Relaxed crystal structures

LaMnF6 (P4/nmm), relaxed in r2SCAN+U:
{"group": "P4/nmm", "origin": 2, "cell": {"a": 5.438, "c": 8.752}, "sites": [["La", "2c", 0.25, 0.25, 0.1494], ["Mn", "2c", 0.25, 0.25, 0.6773], ["F", "4d", 0, 0, 0], ["F", "8j", 0.0137, 0.0137, 0.6761]]}

LaMnF6 (P42/m), relaxed in r2SCAN+U:
{"group": "P4_2/m", "cell": {"a": 5.019, "c": 8.38}, "sites": [["La", "2f", 0.5, 0.5, 0.25], ["Mn", "2a", 0, 0, 0], ["F", "4j", 0.3381, 0.2719, 0], ["F", "8k", -0.1509, 0.2276, 0.1493]]}

LaMnF6 (P21/m), relaxed in r2SCAN+U:
{"group": "P2_1/m", "cell": {"a": 8.089, "b": 3.946, "c": 6.907, "beta": 101.56}, "sites": [["La", "2e", 0.8145, 0.25, 0.8086], ["Mn", "2e", 0.281, 0.25, 0.6999], ["F", "2e", 0.9962, 0.25, 0.1221], ["F", "2e", 0.0527, 0.25, 0.6389], ["F", "2e", 0.2753, 0.25, 0.9895], ["F", "2e", 0.5104, 0.25, 0.7562], ["F", "2e", 0.2765, 0.25, 0.4001], ["F", "2e", 0.7173, 0.25, 0.332]]}

LaMnF6 (P21/m), relaxed in r2SCAN+U:
{"group": "P2_1/m", "cell": {"a": 8.127, "b": 4.107, "c": 6.495, "beta": 102.49}, "sites": [["La", "2e", 0.8201, 0.25, 0.786], ["Mn", "2e", 0.293, 0.25, 0.7033], ["F", "2e", 0.0004, 0.25, 0.1286], ["F", "2e", 0.0637, 0.25, 0.6257], ["F", "2e", 0.2748, 0.25, 0.9863], ["F", "2e", 0.5228, 0.25, 0.7799], ["F", "2e", 0.298, 0.25, 0.4043], ["F", "2e", 0.7167, 0.25, 0.3696]]}

LaMnF6 (P-1), relaxed in r2SCAN+U:
{"group": "P-1", "cell": {"a": 8.248, "b": 8.103, "c": 6.592, "alpha": 90.31, "beta": 100.15, "gamma": 90.05}, "sites": [["La", "2i", 0.8047, 0.126, 0.8515], ["La", "2i", 0.815, 0.6213, 0.7874], ["Mn", "2i", 0.2827, 0.1262, 0.7061], ["Mn", "2i", 0.2938, 0.6237, 0.6995], ["F", "2i", 1.0316, 0.1229, 0.1297], ["F", "2i", 1.0237, 0.6276, 0.1093], ["F", "2i", 0.0587, 0.125, 0.6648], ["F", "2i", 0.069, 0.6247, 0.6557], ["F", "2i", 0.2929, 0.1685, 0.9905], ["F", "2i", 0.3012, 0.5798, -0.0169], ["F", "2i", 0.509, 0.1289, 0.7532], ["F", "2i", 0.5167, 0.6237, 0.7245], ["F", "2i", 0.2789, 0.082, 0.4224], ["F", "2i", 0.2773, 0.6608, 0.4106], ["F", "2i", 0.2727, 0.3749, 0.5955], ["F", "2i", 0.2883, 0.8729, 0.8053]]}

LaMnF6 (P21/c), relaxed in r2SCAN+U:
{"group": "P2_1/c", "cell": {"a": 8.102, "b": 8.243, "c": 13.181, "beta": 90.41}, "sites": [["La", "4e", 0.1265, 0.8248, 0.9259], ["La", "4e", 0.6206, 0.8404, 0.896], ["Mn", "4e", 0.1264, 0.321, 0.8538], ["Mn", "4e", 0.6217, 0.3324, 0.8504], ["F", "4e", 0.1242, 0.0227, 0.0587], ["F", "4e", 0.627, 0.0192, 0.0475], ["F", "4e", 0.1297, 0.101, 0.8451], ["F", "4e", 0.6163, 0.1125, 0.8395], ["F", "4e", 0.1221, 0.545, 0.8631], ["F", "4e", 0.6287, 0.5536, 0.8503], ["F", "4e", 0.176, 0.3101, 0.9938], ["F", "4e", 0.5737, 0.3183, 0.9912], ["F", "4e", 0.0751, 0.319, 0.7146], ["F", "4e", 0.6644, 0.3239, 0.7085], ["F", "4e", 0.374, 0.3365, 0.7953], ["F", "4e", 0.8718, 0.312, 0.9059]]}

LaMnF6 (Pnma), relaxed in r2SCAN+U:
{"group": "Pnma", "cell": {"a": 10.521, "b": 4.114, "c": 9.802}, "sites": [["La", "4c", -0.0245, 0.25, 0.8201], ["Mn", "4c", 0.303, 0.25, 0.0516], ["F", "4c", 0.9607, 0.25, 0.0607], ["F", "4c", 0.1929, 0.25, 0.9066], ["F", "4c", 0.1682, 0.25, 0.1889], ["F", "4c", 0.424, 0.25, 0.1888], ["F", "4c", 0.4308, 0.25, 0.9218], ["F", "4c", 0.7273, 0.25, 0.9133]]}

LaMnF6 (Cmcm), relaxed in r2SCAN+U:
{"group": "Cmcm", "cell": {"a": 7.627, "b": 14.106, "c": 4.202}, "sites": [["La", "4c", 0, 0.1305, 0.25], ["Mn", "4c", 0, 0.6767, 0.25], ["F", "4c", 0, 0.3018, 0.25], ["F", "4c", 0, 0.9516, 0.25], ["F", "8g", 0.1556, 0.7797, 0.25], ["F", "8g", 0.1865, 0.5925, 0.25]]}

LaMnF6 (C2/c), relaxed in r2SCAN+U:
{"group": "I2/a", "cell": {"a": 8.688, "b": 7.159, "c": 6.566, "beta": 102.76}, "sites": [["La", "4e", 0.25, -0.0004, 0], ["Mn", "4b", 0.5, 0, 0.5], ["F", "8f", 0.357, 0.1881, 0.3965], ["F", "8f", 0.3462, 0.8321, 0.3789], ["F", "8f", 0.534, 0.009, 0.1936]]}

LaMnF6 (P21/c), relaxed in r2SCAN+U:
{"group": "P2_1/c", "cell": {"a": 8.1, "b": 6.586, "c": 16.216, "beta": 89.83}, "sites": [["La", "4e", 0.8714, 0.1078, 0.0974], ["La", "4e", 0.3772, 0.173, 0.0921], ["Mn", "4e", 0.1252, 0.6409, 0.1414], ["Mn", "4e", 0.6241, 0.64, 0.1466], ["F", "4e", 0.1248, 0.1182, 0.0158], ["F", "4e", 0.625, 0.1143, 0.0095], ["F", "4e", 0.1228, 0.6526, 0.0292], ["F", "4e", 0.6292, 0.6313, 0.0342], ["F", "4e", 0.1687, 0.922, 0.1482], ["F", "4e", 0.5846, 0.9237, 0.1441], ["F", "4e", 0.1259, 0.6218, 0.2544], ["F", "4e", 0.6196, 0.6512, 0.2585], ["F", "4e", 0.0835, 0.3572, 0.1375], ["F", "4e", 0.662, 0.3531, 0.1449], ["F", "4e", 0.3758, 0.5358, 0.1369], ["F", "4e", 0.8734, 0.7406, 0.1436]]}

YMnF6 (C2/c), relaxed in r2SCAN+U:
{"group": "I2/a", "cell": {"a": 9.988, "b": 8.008, "c": 5.284, "beta": 96.27}, "sites": [["Y", "4e", 0.25, 0.079, 0], ["Mn", "4b", 0.5, 0, 0.5], ["F", "8f", 0.3669, 0.2051, 0.3547], ["F", "8f", 0.3983, 0.9047, 0.2223], ["F", "8f", 0.6323, 0.0421, 0.2901]]}

LaMnF6 (P-1), relaxed in HSE06:
{"group": "P-1", "cell": {"a": 8.262, "b": 8.185, "c": 6.626, "alpha": 90.66, "beta": 100.24, "gamma": 90.08}, "sites": [["La", "2i", 0.807, 0.1262, 0.8487], ["La", "2i", 0.8135, 0.6194, 0.7908], ["Mn", "2i", 0.2854, 0.1263, 0.7082], ["Mn", "2i", 0.2932, 0.6222, 0.6999], ["F", "2i", 0.0406, 0.1242, 0.1245], ["F", "2i", 0.0318, 0.6274, 0.1059], ["F", "2i", 0.0623, 0.1241, 0.6737], ["F", "2i", 0.0693, 0.6235, 0.6643], ["F", "2i", 0.2985, 0.1814, 0.9841], ["F", "2i", 0.3056, 0.5721, 0.9763], ["F", "2i", 0.5108, 0.1282, 0.7511], ["F", "2i", 0.515, 0.623, 0.72], ["F", "2i", 0.277, 0.0711, 0.432], ["F", "2i", 0.2731, 0.6647, 0.417], ["F", "2i", 0.2705, 0.3736, 0.5852], ["F", "2i", 0.286, 0.8731, 0.8176]]}

LaMnF6 (C2/c), relaxed in HSE06:
{"group": "I2/a", "cell": {"a": 10.359, "b": 8.375, "c": 5.566, "beta": 97.42}, "sites": [["La", "4e", 0.25, 0.0736, 0], ["Mn", "4b", 0.5, 0, 0.5], ["F", "8f", 0.3662, 0.1971, 0.3678], ["F", "8f", 0.386, 0.8963, 0.2717], ["F", "8f", 0.6045, 0.0358, 0.2614]]}

LaMnF6 (P-1), relaxed in r2SCAN+U:
{"group": "P-1", "cell": {"a": 7.928, "b": 7.918, "c": 8.007, "alpha": 66.97, "beta": 75.61, "gamma": 75.43}, "sites": [["La", "2i", 0.084, 0.7523, 0.9033], ["La", "2i", 0.4125, 0.2517, 0.0908], ["Mn", "2i", 0.2184, 0.7678, 0.3606], ["Mn", "2i", 0.2836, 0.2305, 0.6342], ["F", "1a", 0, 0, 0], ["F", "1d", 0.5, 0, 0], ["F", "2i", 0.0165, 0.2245, 0.641], ["F", "2i", 0.1123, 0.434, 0.1208], ["F", "2i", 0.1577, 0.8033, 0.5858], ["F", "2i", 0.1808, 0.0594, 0.225], ["F", "2i", 0.2142, 0.2812, 0.8562], ["F", "2i", 0.2494, 0.4805, 0.5051], ["F", "2i", 0.2844, 0.7196, 0.1354], ["F", "2i", 0.318, 0.9696, 0.7634], ["F", "2i", 0.3538, 0.1867, 0.4151], ["F", "2i", 0.3897, 0.5739, 0.8724], ["F", "2i", 0.4538, 0.7648, 0.355]]}

LaFeF6 (C2/m), relaxed in r2SCAN+U:
{"group": "C2/m", "cell": {"a": 15.392, "b": 3.921, "c": 8.746, "beta": 123.66}, "sites": [["La", "4i", 0.17, 0, 0.0904], ["Fe", "4i", 0.4334, 0, 0.6331], ["F", "2a", 0, 0, 0], ["F", "2d", 0, 0.5, 0.5], ["F", "4i", 0.063, 0, 0.3586], ["F", "4i", 0.2234, 0, 0.874], ["F", "4i", 0.3018, 0, 0.4074], ["F", "4i", 0.3644, 0, 0.7654], ["F", "4i", 0.4274, 0, 0.1373]]}

LaFeF6 (P21/m), relaxed in r2SCAN+U:
{"group": "P2_1/m", "cell": {"a": 6.905, "b": 3.951, "c": 8.119, "beta": 101.12}, "sites": [["La", "2e", 0.1901, 0.25, 0.1842], ["Fe", "2e", 0.3002, 0.25, 0.7189], ["F", "2e", 0.0183, 0.25, 0.7224], ["F", "2e", 0.2497, 0.25, 0.4808], ["F", "2e", 0.3592, 0.25, 0.9562], ["F", "2e", 0.59, 0.25, 0.7267], ["F", "2e", 0.6824, 0.25, 0.2845], ["F", "2e", 0.8791, 0.25, 0.9983]]}
